Relaxed crystal structures

CuInTe2 (P-4m2), relaxed in r2SCAN+rVV10:
{"group": "P-4m2", "cell": {"a": 4.397, "c": 6.186}, "sites": [["Cu", "1a", 0, 0, 0], ["In", "1c", 0.5, 0.5, 0.5], ["Te", "2g", 0, 0.5, 0.7836]]}
